Relaxed structures from a DFT study of H2O adsorbed on amorphous SiO2 with 4.1 F per nm²

They can include metastable forms and reference structures, such as a clean host or a free molecule. Learned potentials proposed many of the starting structures, and made any amorphous part.

A slab (F6H8O55Si29), relaxed in r2SCAN+rVV10 with the first 34 atoms held:
98
Lattice="12.0481 0 0 -0.1842 12.0409 0 0 0 27" pbc="T T F"
H 6.495 8.504 5
H 1.397 2.37 5.221
H 5.891 4.253 5.189
H 11.44 11.547 5.236
O 0.269 11.591 5.618
O 0.771 2.226 5.933
O 8.161 3.645 6.092
H 10.633 4.226 6.212
Si 6.606 3.958 6.436
Si 6.571 8.685 6.449
Si 0.771 0.764 6.654
O 7.192 10.182 6.744
H 2.94 4.14 6.884
Si 9.444 3.98 7.027
O 5.941 2.668 7.147
O 7.549 7.546 7.092
O 5.076 8.57 7.086
O 2.237 0.405 7.21
O 6.488 5.182 7.481
O 9.145 0.083 7.704
O 11.695 0.874 7.784
O 9.067 5.368 7.81
O 3.884 10.753 7.875
O 9.703 2.679 7.951
Si 7.654 6.183 7.968
Si 7.948 10.878 8
Si 3.326 0.06 8.346
Si 10.2 1.178 8.301
Si 4.285 9.267 8.312
O 8.806 9.659 8.647
O 2.967 8.441 8.835
O 6.863 11.426 9.101
O 5.329 9.28 9.562
O 2.308 11.819 9.685
Si 3.008 4.287 8.33
O 2.988 5.884 8.484
O 4.468 1.164 8.658
Si 5.364 2.514 8.666
O 4.385 3.75 8.971
O 1.802 3.575 9.149
O 7.312 6.455 9.518
Si 2.823 7.028 9.575
O 6.543 2.592 9.782
O 10.344 1.098 9.902
Si 9.184 9.481 10.22
O 1.386 6.811 10.297
O 10.669 10.012 10.493
O 11.732 3.277 10.561
O 4.112 7.041 10.588
Si 1.302 3.307 10.669
O 9.003 7.968 10.732
Si 7.108 11.502 10.71
O 9.04 3.185 10.762
Si 10.449 2.366 10.914
Si 4.979 8.401 10.921
Si 7.601 2.452 10.998
Si 7.676 7.064 10.959
Si 2.004 0.286 11.135
O 7.958 0.873 11.07
O 8.153 10.355 11.098
O 1.956 1.918 11.221
O 0.321 11.805 11.346
H 4.8 5.416 11.362
O 6.4 7.918 11.524
O 1.705 4.582 11.626
O 5.315 4.653 11.653
O 5.855 11.347 11.734
Si 1.166 6.115 11.754
Si 11.423 10.592 11.796
O 4.004 9.255 11.88
O 8.072 5.934 12.03
O 0.25 9.338 12.324
O 2.746 11.607 12.257
O 10.715 1.817 12.399
O 11.703 6.104 12.37
O 7.148 2.781 12.524
H 5.371 4.731 12.61
O 1.929 7.169 12.742
O 10.383 11.232 12.878
Si 3.36 10.279 12.963
Si 1.142 8.473 13.363
Si 5.912 11.356 13.377
Si 10.3 0.688 13.464
Si 8.577 5.647 13.516
F 9.233 4.214 13.58
Si 7.421 1.877 13.85
F 7.118 10.462 13.844
O 8.783 1.008 13.895
Si 11.316 6.486 13.92
O 2.278 9.49 13.884
O 4.546 10.74 13.943
O 6.229 0.799 13.961
O 9.719 6.681 14
O 0.069 7.817 14.398
F 7.36 5.701 14.497
F 11.214 0.843 14.731
F 11.747 5.295 14.851
F 7.341 2.827 15.092
